Relaxed crystal structures

CsSc4GeS4 (R-3m), relaxed in r2SCAN:
{"group": "R-3m", "cell": {"a": 3.803, "c": 51.707}, "sites": [["Cs", "3a", 0, 0, 0], ["Ge", "3b", 0, 0, 0.5], ["S", "6c", 0, 0, 0.2828], ["Sc", "6c", 0, 0, 0.4104], ["S", "6c", 0, 0, 0.1062], ["Sc", "6c", 0, 0, 0.196]]}

Sr2Sc2GeO3 (P4/nmm), relaxed in r2SCAN:
{"group": "P4/nmm", "origin": 2, "cell": {"a": 4.197, "c": 16.468}, "sites": [["Sc", "2a", 0.75, 0.25, 0], ["Ge", "2c", 0.25, 0.25, 0.1039], ["Sr", "2c", 0.75, 0.75, 0.2097], ["Sr", "2c", 0.75, 0.75, 0.418], ["Sc", "2c", 0.25, 0.25, 0.3192], ["O", "4f", 0.25, 0.75, 0.3019], ["O", "2c", 0.25, 0.25, 0.4377]]}

Ba2Sc2GeO3 (P4/nmm), relaxed in r2SCAN:
{"group": "P4/nmm", "origin": 2, "cell": {"a": 4.299, "c": 17.342}, "sites": [["Sc", "2a", 0.75, 0.25, 0], ["Ge", "2c", 0.25, 0.25, 0.0949], ["Ba", "2c", 0.75, 0.75, 0.2054], ["Ba", "2c", 0.75, 0.75, 0.4175], ["Sc", "2c", 0.25, 0.25, 0.3203], ["O", "4f", 0.25, 0.75, 0.3034], ["O", "2c", 0.25, 0.25, 0.4323]]}

CsY2Sc2GeS4 (R-3m), relaxed in r2SCAN:
{"group": "R-3m", "cell": {"a": 3.942, "c": 52.326}, "sites": [["Cs", "3a", 0, 0, 0], ["Ge", "3b", 0, 0, 0.5], ["S", "6c", 0, 0, 0.284], ["Y", "6c", 0, 0, 0.4112], ["S", "6c", 0, 0, 0.1086], ["Sc", "6c", 0, 0, 0.1943]]}

KSc4GeS4 (R-3m), relaxed in r2SCAN:
{"group": "R-3m", "cell": {"a": 3.785, "c": 49.554}, "sites": [["K", "3a", 0, 0, 0], ["Ge", "3b", 0, 0, 0.5], ["S", "6c", 0, 0, 0.2884], ["Sc", "6c", 0, 0, 0.4063], ["S", "6c", 0, 0, 0.1034], ["Sc", "6c", 0, 0, 0.1974]]}

Cs2Sc12Ge3S12 (C2/m), relaxed in r2SCAN:
{"group": "C2/m", "cell": {"a": 6.534, "b": 11.337, "c": 17.584, "beta": 97.14}, "sites": [["Cs", "4g", 0, 0.3334, 0], ["S", "4i", 0.7154, 0, 0.1549], ["S", "8j", 0.7188, 0.3324, 0.1549], ["Sc", "4i", 0.4028, 0, 0.2299], ["Sc", "8j", 0.4127, 0.3365, 0.2306], ["Ge", "4i", 0.1074, 0, 0.3242], ["S", "8j", 0.1082, 0.3332, 0.324], ["Sc", "4i", 0.8034, 0, 0.4118], ["Sc", "8j", 0.8037, 0.3341, 0.4125], ["Ge", "2d", 0, 0.5, 0.5], ["S", "4h", 0, 0.1671, 0.5]]}

Rb2Sc12Ge3S12 (C2/m), relaxed in r2SCAN:
{"group": "C2/m", "cell": {"a": 6.525, "b": 11.321, "c": 17.199, "beta": 97.29}, "sites": [["Rb", "4g", 0, 0.3334, 0], ["S", "4i", 0.7124, 0, 0.1466], ["S", "8j", 0.7163, 0.3322, 0.1466], ["Sc", "4i", 0.4006, 0, 0.2235], ["Sc", "8j", 0.4107, 0.3366, 0.2242], ["Ge", "4i", 0.106, 0, 0.3201], ["S", "8j", 0.1068, 0.3332, 0.3198], ["Sc", "4i", 0.8027, 0, 0.4097], ["Sc", "8j", 0.8031, 0.334, 0.4104], ["Ge", "2d", 0, 0.5, 0.5], ["S", "4h", 0, 0.1671, 0.5]]}

K2Sc12Ge3S12 (C2/m), relaxed in r2SCAN:
{"group": "C2/m", "cell": {"a": 6.521, "b": 11.31, "c": 16.854, "beta": 97.42}, "sites": [["K", "4g", 0, 0.3334, 0], ["S", "4i", 0.7096, 0, 0.139], ["S", "8j", 0.714, 0.332, 0.139], ["Sc", "4i", 0.3989, 0, 0.2176], ["Sc", "8j", 0.4091, 0.3366, 0.2184], ["Ge", "4i", 0.1049, 0, 0.3163], ["S", "8j", 0.1056, 0.3332, 0.3159], ["Sc", "4i", 0.8024, 0, 0.4078], ["Sc", "8j", 0.8027, 0.3338, 0.4085], ["Ge", "2d", 0, 0.5, 0.5], ["S", "4h", 0, 0.1673, 0.5]]}

CsSc8Ge2S8 (P2/m), relaxed in r2SCAN:
{"group": "P2/m", "cell": {"a": 6.511, "b": 3.773, "c": 17.735, "beta": 96.72}, "sites": [["Cs", "1a", 0, 0, 0], ["S", "2m", 0.7181, 0, 0.1576], ["S", "2n", 0.2239, 0.5, 0.1557], ["Sc", "2m", 0.4087, 0, 0.2285], ["Sc", "2n", 0.9116, 0.5, 0.2306], ["Ge", "2m", 0.1109, 0, 0.3253], ["S", "2n", 0.6111, 0.5, 0.3276], ["Sc", "2m", 0.8129, 0, 0.4118], ["Sc", "2n", 0.3033, 0.5, 0.4108], ["S", "1g", 0.5, 0, 0.5], ["S", "1f", 0, 0.5, 0.5]]}

K2Y2Sc10Ge3S12 (C2/m), relaxed in r2SCAN:
{"group": "C2/m", "cell": {"a": 6.604, "b": 11.453, "c": 16.939, "beta": 97.41}, "sites": [["K", "4g", 0, 0.3344, 0], ["S", "4i", 0.7306, 0, 0.1363], ["S", "8j", 0.7116, 0.3236, 0.1383], ["Y", "4i", 0.4071, 0, 0.217], ["Sc", "8j", 0.4145, 0.3374, 0.2192], ["Ge", "4i", 0.1014, 0, 0.3189], ["S", "8j", 0.1115, 0.3304, 0.3184], ["Sc", "4i", 0.8025, 0, 0.4095], ["Sc", "8j", 0.8033, 0.3348, 0.4096], ["Ge", "2d", 0, 0.5, 0.5], ["S", "4h", 0, 0.1678, 0.5]]}

K2Sc12Ge3P2S10 (C2/m), relaxed in r2SCAN:
{"group": "C2/m", "cell": {"a": 6.543, "b": 11.364, "c": 16.881, "beta": 97.57}, "sites": [["K", "4g", 0, 0.3334, 0], ["S", "4i", 0.7105, 0, 0.1387], ["S", "8j", 0.7149, 0.3317, 0.1387], ["Sc", "4i", 0.3992, 0, 0.2166], ["Sc", "8j", 0.4101, 0.3369, 0.2173], ["Ge", "4i", 0.107, 0, 0.3159], ["S", "8j", 0.1056, 0.3336, 0.314], ["Sc", "4i", 0.8055, 0, 0.4084], ["Sc", "8j", 0.8017, 0.3308, 0.4091], ["Ge", "2d", 0, 0.5, 0.5], ["P", "4h", 0, 0.1669, 0.5]]}

K2Sc12Ge3PS11 (C2), relaxed in r2SCAN:
{"group": "C2", "cell": {"a": 6.533, "b": 11.328, "c": 16.876, "beta": 97.45}, "sites": [["K", "2a", 0, 0.3334, 0], ["K", "2a", 0, 0.6667, 0], ["S", "4c", 0.7097, 0.0001, 0.1388], ["S", "4c", 0.7145, 0.3318, 0.139], ["S", "4c", 0.714, 0.6679, 0.1389], ["Sc", "4c", 0.3988, 0, 0.2172], ["Sc", "4c", 0.4093, 0.3367, 0.218], ["Sc", "4c", 0.4095, 0.6631, 0.2178], ["Ge", "4c", 0.1056, -0.0005, 0.316], ["S", "4c", 0.1062, 0.3339, 0.315], ["S", "4c", 0.1046, 0.667, 0.315], ["Sc", "4c", 0.8037, 0.0025, 0.408], ["Sc", "4c", 0.8053, 0.332, 0.4087], ["Sc", "4c", 0.7992, 0.6668, 0.4089], ["Ge", "2b", 0, 0.5002, 0.5], ["P", "2b", 0, 0.1672, 0.5], ["S", "2b", 0, 0.8332, 0.5]]}

K2Sc12Ge3PS11 (P1), relaxed in r2SCAN:
{"group": "P1", "cell": {"a": 6.532, "b": 6.539, "c": 16.877, "alpha": 86.29, "beta": 97.42, "gamma": 119.93}, "sites": [["K", "1a", 0.3333, 0.6667, 0], ["K", "1a", 0.6665, 0.3333, -0.0003], ["S", "1a", 0.712, 0.0024, 0.1366], ["S", "1a", 0.0428, 0.6644, 0.1367], ["S", "1a", 0.3808, 0.3329, 0.1367], ["S", "1a", 0.29, -0.0001, 0.8591], ["S", "1a", 0.617, 0.6639, 0.8591], ["S", "1a", 0.9533, 0.3362, 0.8591], ["Sc", "1a", 0.399, -0.0068, 0.2153], ["Sc", "1a", 0.7373, 0.6721, 0.2161], ["Sc", "1a", 0.0781, 0.3341, 0.2161], ["Sc", "1a", 0.6012, 0.0002, 0.7814], ["Sc", "1a", 0.9271, 0.6734, 0.7805], ["Sc", "1a", 0.2539, 0.3267, 0.7805], ["Ge", "1a", 0.1045, 0, 0.3148], ["P", "1a", 0.438, 0.6666, 0.314], ["S", "1a", 0.7717, 0.3332, 0.3149], ["Ge", "1a", 0.8949, 0.0001, 0.6824], ["S", "1a", 0.2268, 0.6664, 0.6826], ["S", "1a", 0.5602, 0.3342, 0.6826], ["Sc", "1a", 0.7961, -0.0044, 0.4032], ["Sc", "1a", 0.1381, 0.6666, 0.404], ["Sc", "1a", 0.467, 0.3362, 0.4041], ["Sc", "1a", 0.1977, 0.0001, 0.5909], ["Sc", "1a", 0.531, 0.6704, 0.5901], ["Sc", "1a", 0.8611, 0.3304, 0.5899], ["Ge", "1a", 0.4989, 0.0012, 0.4986], ["S", "1a", 0.1661, 0.334, 0.4994], ["S", "1a", 0.8329, 0.6654, 0.4994]]}

K2Sc12Ge3PS11 (Ama2), relaxed in r2SCAN:
{"group": "Ama2", "cell": {"a": 33.481, "b": 6.532, "c": 11.325}, "sites": [["Ge", "4a", 0, 0, 0], ["S", "4a", 0, 0, 0.333], ["P", "4a", 0, 0, 0.667], ["Sc", "8c", 0.046, 0.3345, 0.0024], ["Sc", "8c", 0.0456, 0.3359, 0.3318], ["Sc", "8c", 0.0456, 0.3297, 0.6666], ["Ge", "8c", 0.092, 0.6672, -0.0007], ["S", "8c", 0.0925, 0.6681, 0.3337], ["S", "8c", 0.0925, 0.6665, 0.6668], ["Sc", "8c", 0.1414, 0.9935, -0.0002], ["Sc", "8c", 0.141, 0.0037, 0.3365], ["Sc", "8c", 0.1411, 0.004, 0.663], ["S", "8c", 0.1806, 0.3306, -0.0001], ["S", "8c", 0.1805, 0.3353, 0.3316], ["S", "8c", 0.1805, 0.3349, 0.6678], ["K", "4b", 0.25, 0.6672, 0.3332], ["K", "4b", 0.25, 0.6673, 0.6665]]}
